Relaxed structures: I41/amd YPO4(100) on P-3m1 La2O3(0001)

2 cells of YPO4(100) on 6 of La2O3(0001), with [010] along [1-100]; the film is strained by −0.9% and −2.2% in the plane and +1.1% along its normal. The learned potential PET-MAD placed the film on the substrate, for up to three pairs of terminations. DFT then relaxed up to 6 Å on each side of the interface, with the rest of the substrate held and the rest of the film rigid, and the same atoms of each slab alone.

The interface (36 La, 150 O, 24 P and 24 Y atoms), relaxed in r2SCAN+rVV10:
234
Lattice="0 6.7967 0 -11.7723 0 0 0 0 51.2" pbc="T T F"
O -7.849 2.262 6.743
O -3.925 2.262 6.743
O -0.001 2.262 6.743
O -9.812 5.66 6.743
O -5.888 5.66 6.743
O -1.963 5.66 6.743
La -9.813 1.127 7.371
La -5.889 1.127 7.371
La -1.965 1.127 7.371
La -7.851 4.525 7.371
La -3.927 4.525 7.371
La -0.003 4.525 7.371
O -11.77 0.007 8.906
O -7.846 0.007 8.906
O -3.922 0.007 8.906
O -9.808 3.405 8.906
O -5.883 3.405 8.906
O -1.959 3.405 8.906
La -7.851 2.263 10.4
La -3.927 2.263 10.4
La -0.003 2.263 10.4
La -9.813 5.662 10.4
La -5.889 5.662 10.4
La -1.965 5.662 10.4
O -9.808 1.134 11.073
O -5.884 1.134 11.073
O -1.96 1.134 11.073
O -11.77 4.532 11.073
O -7.846 4.532 11.073
O -3.922 4.532 11.073
O -7.848 2.266 12.839
O -3.924 2.266 12.839
O 0 2.266 12.839
O -9.81 5.664 12.839
O -5.886 5.664 12.839
O -1.962 5.664 12.839
La -9.81 1.133 13.498
La -5.886 1.133 13.498
La -1.962 1.133 13.498
La -7.848 4.531 13.498
La -3.924 4.531 13.498
La 0 4.531 13.498
O -7.848 0 14.988
O -3.924 0 14.988
O 0 0 14.988
O -9.81 3.398 14.988
O -5.886 3.398 14.988
O -1.962 3.398 14.988
La -7.848 2.266 16.479
La -3.924 2.266 16.479
La 0 2.266 16.479
La -9.81 5.664 16.479
La -5.886 5.664 16.479
La -1.962 5.664 16.479
O -9.81 1.133 17.137
O -5.886 1.133 17.137
O -1.962 1.133 17.137
O -7.848 4.531 17.137
O -3.924 4.531 17.137
O 0 4.531 17.137
O -7.843 2.267 18.91
O -3.865 2.268 18.906
O -9.755 5.68 18.919
O -1.942 5.668 18.898
O -0.066 2.228 19.036
O -5.965 5.641 19.016
La -2.031 1.063 19.592
La -9.795 1.169 19.64
La -5.836 1.182 19.598
La -7.904 4.471 19.593
La -11.731 4.578 19.594
La -3.911 4.572 19.632
O -4.151 6.606 21.023
O -10.078 3.255 21.073
O -5.417 3.124 21.212
O -11.365 6.463 21.204
O -7.72 0.712 21.506
O -1.989 4.145 21.521
O -1.926 1.375 22.006
O -7.819 4.722 21.984
La -11.759 2.546 22.49
La -5.889 5.979 22.467
La -3.76 2.63 22.843
La -9.711 5.847 22.839
La -1.527 6.03 22.825
La -7.329 2.607 22.875
O -5.397 1.134 23.701
O -11.58 4.534 23.721
O -11.185 0.74 23.776
O -5.622 4.132 23.837
O -8.599 0.849 24.626
O -2.49 4.297 24.646
O -2.774 0.87 24.678
O -8.362 4.251 24.688
Y -10.689 0.89 25.887
P -7.744 0.854 25.904
Y -4.81 0.889 25.878
P -1.872 0.91 25.924
O -6.833 2.089 25.908
O -0.925 2.116 25.871
Y -6.253 4.273 25.927
P -3.325 4.302 25.946
Y -0.374 4.306 25.891
O -10.132 5.495 25.939
O -6.779 6.458 25.897
O -0.944 6.485 25.913
O -10.178 3.073 25.976
O -4.231 3.066 25.97
P -9.215 4.263 25.963
O -4.266 5.503 25.996
O -8.684 0.846 27.105
O -2.796 0.926 27.136
O -2.344 4.303 27.118
O -8.263 4.271 27.152
O -11.22 0.891 28.173
O -5.33 0.899 28.17
O -11.622 4.304 28.175
O -5.739 4.28 28.186
Y -9.212 0.89 29.385
P -6.259 0.894 29.388
Y -3.325 0.896 29.391
P -0.375 0.896 29.392
O -7.219 2.091 29.389
O -1.326 2.098 29.394
O -9.74 3.088 29.389
O -3.844 3.092 29.394
P -10.691 4.292 29.391
Y -7.739 4.289 29.404
P -4.802 4.29 29.395
Y -1.85 4.295 29.393
O -9.735 5.492 29.399
O -3.852 5.494 29.39
O -7.21 6.487 29.392
O -1.33 6.492 29.398
O -11.21 0.898 30.606
O -5.323 0.898 30.606
O -11.627 4.288 30.607
O -5.74 4.288 30.607
O -8.266 4.291 31.649
O -2.38 4.291 31.649
O -8.684 0.895 31.65
O -2.797 0.895 31.65
Y -10.685 0.894 32.862
P -7.748 0.894 32.863
Y -4.799 0.894 32.862
P -1.861 0.894 32.863
O -6.797 2.095 32.866
O -0.911 2.095 32.866
O -10.153 3.093 32.865
O -4.267 3.093 32.865
P -9.202 4.293 32.862
Y -6.265 4.292 32.863
P -3.316 4.293 32.862
Y -0.379 4.292 32.863
O -10.153 5.492 32.859
O -4.267 5.492 32.859
O -6.796 6.49 32.86
O -0.91 6.49 32.86
O -8.683 0.889 34.076
O -2.797 0.889 34.076
O -8.267 4.297 34.076
O -2.38 4.297 34.076
O -11.209 0.892 35.119
O -5.323 0.892 35.119
O -11.627 4.294 35.12
O -5.741 4.294 35.12
Y -9.208 0.894 36.332
P -6.259 0.894 36.331
Y -3.322 0.894 36.332
P -0.372 0.894 36.331
O -7.21 2.094 36.329
O -1.324 2.094 36.329
O -9.739 3.092 36.329
O -3.853 3.092 36.329
P -10.691 4.292 36.332
Y -7.742 4.293 36.331
P -4.805 4.292 36.332
Y -1.856 4.293 36.331
O -9.741 5.493 36.335
O -3.854 5.493 36.335
O -7.21 6.491 36.335
O -1.324 6.491 36.335
O -11.21 0.898 37.545
O -5.323 0.898 37.545
O -11.627 4.288 37.545
O -5.74 4.288 37.545
O -8.684 0.895 38.589
O -2.797 0.895 38.589
O -8.266 4.291 38.588
O -2.38 4.291 38.588
Y -10.701 0.895 39.81
P -7.755 0.893 39.804
Y -4.815 0.895 39.81
P -1.869 0.893 39.804
O -6.809 2.098 39.805
O -0.923 2.098 39.805
O -10.142 3.089 39.803
O -4.256 3.089 39.803
P -9.195 4.293 39.803
Y -6.249 4.293 39.81
P -3.309 4.293 39.803
Y -0.363 4.293 39.81
O -10.142 5.496 39.797
O -4.256 5.496 39.797
O -6.807 6.487 39.799
O -0.921 6.487 39.799
O -8.697 0.89 41.016
O -2.811 0.89 41.016
O -8.255 4.297 41.016
O -2.369 4.297 41.016
O -11.291 0.891 42.051
O -5.405 0.891 42.051
O -11.545 4.295 42.05
O -5.659 4.295 42.05
Y -9.283 0.894 43.218
Y -3.396 0.894 43.218
Y -7.67 4.294 43.216
Y -1.784 4.294 43.216
P -6.268 0.894 43.349
P -0.382 0.894 43.349
P -10.683 4.293 43.35
P -4.797 4.293 43.35
O -7.264 2.079 43.36
O -1.378 2.079 43.36
O -9.686 3.109 43.361
O -3.8 3.109 43.361
O -9.687 5.478 43.367
O -3.801 5.478 43.367
O -7.264 6.507 43.365
O -1.378 6.507 43.365
O -11.161 0.896 44.48
O -5.275 0.896 44.48
O -11.677 4.29 44.48
O -5.791 4.29 44.48

The strained slab of I41/amd YPO4(100) alone (96 O, 24 P and 24 Y atoms), relaxed in r2SCAN+rVV10:
144
Lattice="0 6.7967 0 -11.7723 0 0 0 0 33.6" pbc="T T F"
O -8.727 0.894 6.919
O -2.84 0.894 6.919
O -8.209 4.292 6.919
O -2.323 4.292 6.919
P -7.732 0.894 8.05
P -1.846 0.894 8.05
O -6.734 2.078 8.033
O -0.848 2.078 8.033
O -10.201 3.108 8.033
O -4.315 3.108 8.033
P -9.204 4.292 8.05
P -3.317 4.292 8.05
O -10.201 5.477 8.032
O -4.315 5.477 8.032
O -6.734 6.506 8.032
O -0.848 6.506 8.032
Y -10.606 0.894 8.177
Y -4.72 0.894 8.177
Y -6.33 4.292 8.177
Y -0.444 4.292 8.177
O -8.593 0.892 9.348
O -2.707 0.892 9.348
O -8.342 4.293 9.348
O -2.456 4.293 9.348
O -11.186 0.892 10.38
O -5.3 0.892 10.38
O -11.635 4.293 10.38
O -5.749 4.293 10.38
Y -9.184 0.893 11.59
P -6.244 0.894 11.594
Y -3.297 0.893 11.59
P -0.358 0.894 11.594
O -7.194 2.098 11.592
O -1.308 2.098 11.591
O -9.741 3.087 11.591
O -3.855 3.087 11.591
P -10.691 4.291 11.594
Y -7.751 4.292 11.59
P -4.804 4.291 11.594
Y -1.865 4.292 11.59
O -9.743 5.496 11.596
O -3.857 5.497 11.596
O -7.192 6.485 11.596
O -1.306 6.485 11.596
O -11.202 0.898 12.809
O -5.316 0.898 12.809
O -11.619 4.287 12.809
O -5.733 4.287 12.809
O -8.676 0.895 13.853
O -2.79 0.895 13.853
O -8.258 4.29 13.852
O -2.372 4.29 13.852
Y -10.677 0.894 15.065
P -7.74 0.893 15.066
Y -4.791 0.894 15.065
P -1.854 0.893 15.066
O -6.79 2.094 15.069
O -0.904 2.094 15.069
O -10.145 3.092 15.068
O -4.259 3.092 15.068
P -9.194 4.292 15.065
Y -6.257 4.292 15.066
P -3.308 4.292 15.065
Y -0.371 4.292 15.066
O -10.146 5.492 15.062
O -4.26 5.492 15.062
O -6.788 6.49 15.063
O -0.902 6.49 15.063
O -8.676 0.889 16.279
O -2.79 0.889 16.279
O -8.259 4.296 16.278
O -2.373 4.296 16.278
O -11.201 0.892 17.321
O -5.315 0.892 17.321
O -11.619 4.293 17.322
O -5.733 4.293 17.322
Y -9.2 0.893 18.535
P -6.251 0.894 18.534
Y -3.314 0.893 18.535
P -0.365 0.894 18.534
O -7.203 2.093 18.532
O -1.317 2.093 18.532
O -9.731 3.091 18.532
O -3.845 3.091 18.532
P -10.683 4.292 18.535
Y -7.734 4.292 18.534
P -4.797 4.292 18.535
Y -1.848 4.292 18.534
O -9.733 5.492 18.538
O -3.847 5.492 18.538
O -7.202 6.491 18.538
O -1.316 6.491 18.538
O -11.202 0.898 19.748
O -5.316 0.898 19.748
O -11.619 4.287 19.748
O -5.733 4.287 19.748
O -8.676 0.895 20.792
O -2.79 0.895 20.792
O -8.258 4.29 20.791
O -2.372 4.29 20.791
Y -10.694 0.894 22.013
P -7.747 0.893 22.007
Y -4.807 0.894 22.013
P -1.861 0.893 22.007
O -6.801 2.097 22.007
O -0.915 2.097 22.007
O -10.134 3.089 22.006
O -4.248 3.089 22.006
P -9.187 4.292 22.006
Y -6.241 4.292 22.013
P -3.301 4.292 22.006
Y -0.355 4.292 22.013
O -10.135 5.495 22
O -4.249 5.495 22
O -6.799 6.487 22.002
O -0.913 6.487 22.002
O -8.689 0.89 23.219
O -2.803 0.89 23.219
O -8.247 4.296 23.219
O -2.361 4.296 23.219
O -11.284 0.891 24.253
O -5.398 0.891 24.253
O -11.537 4.294 24.253
O -5.651 4.294 24.253
Y -9.275 0.894 25.421
Y -3.389 0.894 25.421
Y -7.662 4.293 25.419
Y -1.776 4.293 25.419
P -6.261 0.894 25.552
P -0.374 0.894 25.552
O -7.256 2.078 25.563
O -1.37 2.078 25.563
O -9.679 3.108 25.564
O -3.793 3.108 25.564
P -10.675 4.292 25.553
P -4.789 4.292 25.553
O -9.68 5.477 25.569
O -3.793 5.477 25.569
O -7.257 6.506 25.568
O -1.371 6.506 25.568
O -11.154 0.895 26.683
O -5.268 0.895 26.683
O -11.67 4.29 26.683
O -5.784 4.29 26.683
